Relaxed surfaces of MgSc3Ru4 (Im-3m)

Miller indices refer to the conventional cell with roughly a = 6.3 Å. A slab's termination, or an adsorbate's site, needn't be the most stable one. Unless it was free, the lattice is the bulk crystal's, which may come from another functional.

A (411) slab (7 Mg, 28 Ru and 21 Sc atoms), relaxed in r2SCAN with the first 24 atoms held:
56
Lattice="8.9715 0 0 -4.4857 9.5157 0 0 0 24.6191" pbc="T T F"
Ru 2.243 2.643 10.44
Ru 6.729 2.643 10.44
Sc 0 7.401 10.44
Mg 4.486 7.401 10.44
Sc 2.243 0 11.188
Sc 6.729 0 11.188
Ru 0 4.758 11.188
Ru 4.486 4.758 11.188
Sc 0 2.115 11.936
Mg 4.486 2.115 11.936
Ru -2.243 6.872 11.936
Ru 2.243 6.872 11.936
Sc 2.243 4.229 12.683
Sc 6.729 4.229 12.683
Ru 0 8.987 12.683
Ru 4.486 8.987 12.683
Ru 2.243 1.586 13.431
Ru 6.729 1.586 13.431
Mg 0 6.344 13.431
Sc 4.486 6.344 13.431
Ru 0 3.701 14.179
Ru 4.486 3.701 14.179
Sc -2.243 8.458 14.179
Sc 2.243 8.458 14.179
Ru -2.244 6.139 7.22
Ru 2.244 6.139 7.22
Mg 0 8.403 7.329
Sc 4.486 8.305 7.499
Ru 0 5.903 8.098
Ru 4.486 5.879 8.136
Sc 2.235 1.061 8.286
Sc 6.736 1.061 8.286
Ru -2.237 7.908 8.849
Ru 2.237 7.908 8.849
Mg 0 3.227 8.917
Sc 4.486 3.193 9.106
Ru 0 0.533 9.56
Ru 4.486 0.524 9.564
Sc -2.22 5.239 9.773
Sc 2.22 5.239 9.773
Mg 0 1.113 14.849
Sc 4.486 1.124 14.776
Ru -2.239 5.845 15.06
Ru 2.239 5.845 15.06
Sc 2.235 3.125 15.628
Sc 6.737 3.125 15.628
Ru 0 7.988 15.764
Ru 4.486 8.012 15.807
Sc 0 5.359 16.222
Mg 4.486 5.298 16.364
Ru 2.258 0.44 16.475
Ru 6.714 0.44 16.475
Sc -2.307 7.52 17.211
Sc 2.307 7.52 17.211
Ru 4.486 0.228 17.411
Ru 0 0.368 17.357

A (110) slab (3 Mg, 12 Ru and 9 Sc atoms), relaxed in r2SCAN with the first 8 atoms held:
24
Lattice="5.4939 0 0 -1.8313 5.1797 0 0 0 26.1143" pbc="T T F"
Ru 0.916 1.295 11.936
Sc 3.663 1.295 11.936
Sc 0 3.885 11.936
Ru 2.747 3.885 11.936
Mg 0 0 14.179
Ru 2.747 0 14.179
Ru -0.916 2.59 14.179
Sc 1.831 2.59 14.179
Sc 3.435 1.456 7.432
Sc 0.228 3.724 7.432
Ru 0.731 1.033 7.534
Ru 2.932 4.146 7.534
Ru 2.747 0 9.594
Ru -0.916 2.59 9.594
Mg 1.831 2.59 9.722
Sc 0 0 9.783
Sc 3.668 1.291 16.389
Sc -0.006 3.889 16.389
Ru 0.912 1.289 16.475
Ru 2.751 3.891 16.475
Ru 2.747 0 18.539
Ru -0.916 2.59 18.539
Sc 0 0 18.645
Mg 1.831 2.59 18.751

A (211) slab (4 Mg, 16 Ru and 12 Sc atoms), relaxed in r2SCAN:
32
Lattice="5.4939 0 0 0 8.9715 0 0 0 25.2594" pbc="T T F"
Sc 0.26 6.782 7.551
Ru 0.201 2.216 7.95
Mg 3.465 0.072 8.529
Sc 3.569 4.414 8.694
Ru 0.707 0.008 8.837
Ru 0.765 4.42 8.769
Ru 4.655 6.749 9.819
Ru 4.583 2.223 10.038
Sc 1.886 6.735 10.045
Sc 1.841 2.234 10.14
Ru 2.752 4.469 11.235
Ru 2.804 0.03 11.264
Sc 0.027 0 11.437
Mg 5.455 4.496 11.361
Sc 3.707 6.722 12.519
Ru 0.983 6.726 12.588
Ru 0.848 2.24 12.671
Sc 3.618 2.237 12.741
Sc 1.805 4.486 13.823
Mg 1.87 0.01 13.899
Ru 4.521 4.516 13.995
Ru 4.573 8.955 14.024
Sc 5.485 6.72 15.12
Sc 5.439 2.25 15.215
Ru 2.742 6.708 15.221
Ru 2.67 2.263 15.44
Ru 1.125 4.494 16.423
Ru 1.066 8.906 16.491
Sc 3.756 8.9 16.565
Mg 3.86 4.558 16.73
Ru 1.63 6.702 17.31
Sc 1.572 2.296 17.708

A (321) slab (7 Mg, 28 Ru and 21 Sc atoms), relaxed in r2SCAN with the first 20 atoms held:
56
Lattice="5.4939 0 0 -1.8313 13.7041 0 0 0 26.7681" pbc="T T F"
Mg 0 2.937 11.689
Ru 2.747 2.937 11.689
Ru -0.916 9.789 11.689
Sc 1.831 9.789 11.689
Ru 0.916 0.489 12.536
Sc 3.663 0.489 12.536
Sc 0 7.342 12.536
Ru 2.747 7.342 12.536
Ru 0.916 4.894 13.384
Sc 3.663 4.894 13.384
Mg 0 11.746 13.384
Ru 2.747 11.746 13.384
Sc 1.831 2.447 14.232
Ru 4.578 2.447 14.232
Ru 0.916 9.299 14.232
Sc 3.663 9.299 14.232
Sc 0 0 15.08
Ru 2.747 0 15.08
Ru -0.916 6.852 15.08
Mg 1.831 6.852 15.08
Sc 2.318 8.302 7.706
Ru 0.253 1.276 7.93
Mg 1.405 12.965 8.004
Sc -0.151 5.948 8.329
Ru 2.6 5.849 8.384
Ru -1.408 12.635 8.405
Ru 0.817 3.391 9.039
Sc 3.604 3.342 9.089
Sc -0.048 10.207 9.123
Ru 2.761 10.586 9.08
Ru 0.997 7.854 9.883
Ru 4.574 0.918 9.975
Sc 1.802 0.98 10.095
Mg 3.727 7.834 10.101
Ru 0.972 12.243 10.731
Sc 1.815 5.381 10.844
Ru 4.568 5.351 10.753
Sc 3.735 12.224 10.999
Sc 1.739 11.304 15.719
Sc 0.034 4.414 15.878
Ru 2.773 4.385 16
Ru -0.968 11.308 16.084
Sc -0.028 8.765 16.641
Mg 3.6 1.934 16.677
Ru 0.853 1.947 16.804
Ru 2.63 8.907 17.029
Sc 3.712 6.349 17.599
Ru 0.961 6.261 17.693
Sc 0.061 13.338 17.728
Ru 2.747 12.991 17.776
Ru 1.617 10.815 18.205
Ru 4.772 3.817 18.385
Sc 1.958 3.738 18.47
Ru 5.065 1.424 18.748
Mg -1.225 10.569 18.771
Sc 1.471 8.017 19.235
